Relaxed surfaces of NaLiS (Pnma)

Miller indices refer to the conventional cell with roughly a = 6.8 Å, b = 4.0 Å, c = 7.4 Å. A slab's termination, or an adsorbate's site, needn't be the most stable one. Unless it was free, the lattice is the bulk crystal's, which may come from another functional.

A (100) slab (8 Li, 8 Na and 8 S atoms), relaxed in r2SCAN:
24
Lattice="4.0542 0 0 0 7.3611 0 0 0 28.3064" pbc="T T F"
Na 1.014 5.056 7.681
Li 1.014 0.676 8.434
S 3.041 6.578 8.707
S 1.014 2.911 9.282
Li 3.041 4.125 9.759
Na 3.041 1.347 10.607
Na 1.014 5.973 10.849
Li 1.014 3.144 11.73
S 3.041 4.472 12.257
S 1.014 0.766 12.633
Li 3.041 6.832 13.177
Na 3.041 2.326 14.05
Na 1.014 5.035 14.256
Li 1.014 0.529 15.129
S 3.041 6.595 15.673
S 1.014 2.889 16.049
Li 3.041 4.217 16.577
Na 3.041 1.388 17.457
Na 1.014 6.014 17.699
Li 1.014 3.236 18.547
S 3.041 4.45 19.025
S 1.014 0.783 19.6
Li 3.041 6.685 19.872
Na 3.041 2.305 20.626

A (101) slab (12 Li, 12 Na and 12 S atoms), relaxed in r2SCAN:
36
Lattice="4.0542 0 0 0 10.0475 0 0 0 28.1561" pbc="T T F"
Na 3.041 9.238 7.19
S 1.014 7.337 7.567
Na 1.014 4.715 7.655
Li 3.041 2.239 8.234
S 1.014 1.118 8.414
Li 3.041 6.813 8.674
Li 1.014 8.812 9.422
S 3.041 4.267 9.519
Li 1.014 2.953 10.101
Na 3.041 0.866 10.651
Na 1.014 6.172 10.658
S 3.041 8.198 10.782
S 1.014 1.892 12.421
Na 3.041 3.997 12.357
Na 1.014 9.121 12.598
Li 3.041 7.083 12.998
S 1.014 5.742 13.462
Li 3.041 1.276 13.74
Li 1.014 3.378 14.416
S 3.041 8.96 14.694
Li 1.014 7.619 15.159
Na 3.041 5.581 15.558
S 3.041 2.762 15.735
Na 1.014 0.657 15.799
S 1.014 6.504 17.374
Na 1.014 3.788 17.505
Na 3.041 8.531 17.498
Li 3.041 1.701 18.055
S 1.014 0.388 18.637
Li 3.041 5.89 18.734
Li 1.014 7.889 19.483
S 3.041 3.537 19.742
Li 1.014 2.415 19.922
Na 3.041 9.987 20.502
S 3.041 7.365 20.589
Na 1.014 5.464 20.966

A (001) slab (8 Li, 8 Na and 8 S atoms), relaxed in r2SCAN:
24
Lattice="4.0542 0 0 0 6.8386 0 0 0 28.5567" pbc="T T F"
Na 3.041 0.225 7.489
S 1.014 1.858 8.099
Li 1.014 4.166 8.348
Li 3.041 2.475 9.22
S 3.041 4.97 9.421
Na 1.014 0.084 10.15
Na 1.014 3.443 11.101
S 3.041 1.503 11.713
Li 3.041 5.857 11.894
Li 1.014 0.972 12.989
S 1.014 5.312 13.177
Na 3.041 3.323 13.814
Na 3.041 6.742 14.743
S 1.014 1.893 15.38
Li 1.014 4.392 15.568
Li 3.041 2.437 16.662
S 3.041 4.923 16.843
Na 1.014 0.024 17.455
Na 1.014 3.503 18.407
S 3.041 1.55 19.136
Li 3.041 5.895 19.337
Li 1.014 0.747 20.209
S 1.014 5.277 20.458
Na 3.041 3.644 21.068

A (011) slab (12 Li, 12 Na and 12 S atoms), relaxed in r2SCAN:
36
Lattice="6.8386 0 0 0 8.4037 0 0 0 24.9982" pbc="T T F"
Na 6.503 1.223 7.594
Na 3.755 5.425 7.594
S 4.866 3.124 8.474
S 5.392 7.326 8.474
Li 2.516 2.888 8.572
Li 0.903 7.09 8.572
S 1.808 0.78 9.393
Li 4.261 0.931 9.387
S 1.611 4.982 9.393
Li 5.997 5.132 9.387
Na 0.013 2.64 10.521
Na 3.407 6.842 10.521
Na 3.594 3.525 11.024
Na 6.664 7.727 11.024
Li 2.426 0.955 11.822
Li 0.994 5.157 11.822
S 4.881 1.169 12.011
S 5.377 5.371 12.011
S 1.462 3.032 12.987
S 1.957 7.234 12.987
Li 5.845 3.247 13.177
Li 4.413 7.448 13.177
Na 0.175 0.676 13.974
Na 3.245 4.878 13.974
Na 3.432 1.562 14.478
Na 6.826 5.764 14.478
Li 0.841 3.271 15.611
S 5.227 3.422 15.605
Li 2.578 7.473 15.611
S 5.031 7.624 15.605
Li 5.935 1.314 16.426
Li 4.323 5.516 16.426
S 1.446 1.078 16.524
S 1.973 5.28 16.524
Na 3.084 2.979 17.404
Na 0.335 7.181 17.404
